Relaxed crystal structures

ZnVO3 (P-1), relaxed in HSE06:
{"group": "P-1", "cell": {"a": 5.156, "b": 6.313, "c": 6.708, "alpha": 82.72, "beta": 84.66, "gamma": 85.88}, "sites": [["Zn", "2i", 0.1917, 0.1267, 0.2723], ["Zn", "2i", 0.305, 0.6772, 0.9179], ["V", "2i", 0.2352, 0.2225, 0.771], ["V", "2i", 0.2544, 0.6099, 0.4124], ["O", "2i", 0.0852, 0.6325, 0.1669], ["O", "2i", 0.1071, 0.3093, 0.4866], ["O", "2i", 0.1547, 0.961, 0.7852], ["O", "2i", 0.3553, 0.2466, 0.0187], ["O", "2i", 0.3868, 0.8542, 0.3593], ["O", "2i", 0.3992, 0.5202, 0.6786]]}

Mg3V2O8 (P4332), relaxed in HSE06:
{"group": "P4_332", "cell": {"a": 8.305}, "sites": [["V", "8c", -0.0109, -0.0109, -0.0109], ["Mg", "12d", 0.125, 0.3595, 0.8905], ["O", "8c", 0.384, 0.384, 0.384], ["O", "24e", 0.1337, 0.1492, 0.3741]]}

Ni3V2O8 (P4332), relaxed in HSE06:
{"group": "P4_332", "cell": {"a": 8.233}, "sites": [["V", "8c", -0.0066, -0.0066, -0.0066], ["Ni", "12d", 0.125, 0.3658, 0.8842], ["O", "8c", 0.3811, 0.3811, 0.3811], ["O", "24e", 0.1281, 0.1466, 0.3735]]}

Mg17V6O32 (R-3m), relaxed in HSE06:
{"group": "R-3m", "cell": {"a": 11.938, "c": 14.301}, "sites": [["Mg", "18h", 0.0808, -0.0808, 0.1591], ["Mg", "9e", 0.5, 0, 0], ["Mg", "18g", 0.7592, 0, 0.5], ["Mg", "6c", 0, 0, 0.3724], ["V", "18h", -0.1703, 0.1703, 0.0427], ["O", "6c", 0, 0, 0.2283], ["O", "18h", 0.0926, -0.0926, 0.4171], ["O", "18h", -0.1649, 0.1649, -0.0792], ["O", "18h", -0.0948, 0.0948, 0.0824], ["O", "36i", -0.3267, -0.4152, 0.0844]]}

Ni3V2O8 (R-3m), relaxed in HSE06:
{"group": "R-3m", "cell": {"a": 5.884, "c": 13.847}, "sites": [["Ni", "9d", 0.5, 0, 0.5], ["V", "6c", 0, 0, 0.3772], ["O", "6c", 0, 0, 0.2468], ["O", "18h", -0.1554, 0.1554, 0.4188]]}

Ni3V2O8 (Cmce), relaxed in HSE06:
{"group": "Cmce", "cell": {"a": 5.928, "b": 11.383, "c": 8.232}, "sites": [["Ni", "4a", 0, 0, 0], ["Ni", "8e", 0.25, 0.1304, 0.25], ["V", "8f", 0, 0.1235, 0.6188], ["O", "8f", 0, 0.0007, 0.7543], ["O", "8f", 0, 0.2493, 0.2271], ["O", "16g", 0.2308, 0.1182, 0.5]]}

Ni3V2O8 (P21/c), relaxed in HSE06:
{"group": "P2_1/c", "cell": {"a": 5.932, "b": 4.834, "c": 10.358, "beta": 89.17}, "sites": [["Ni", "2a", 0, 0, 0], ["Ni", "4e", 0.2535, 0.9915, 0.2681], ["V", "4e", 0.247, 0.4229, 0.0934], ["O", "4e", 0.2284, 0.7714, 0.0994], ["O", "4e", 0.2407, 0.1975, 0.4397], ["O", "4e", 0.0146, 0.2528, 0.1641], ["O", "4e", 0.467, 0.2936, 0.1747]]}
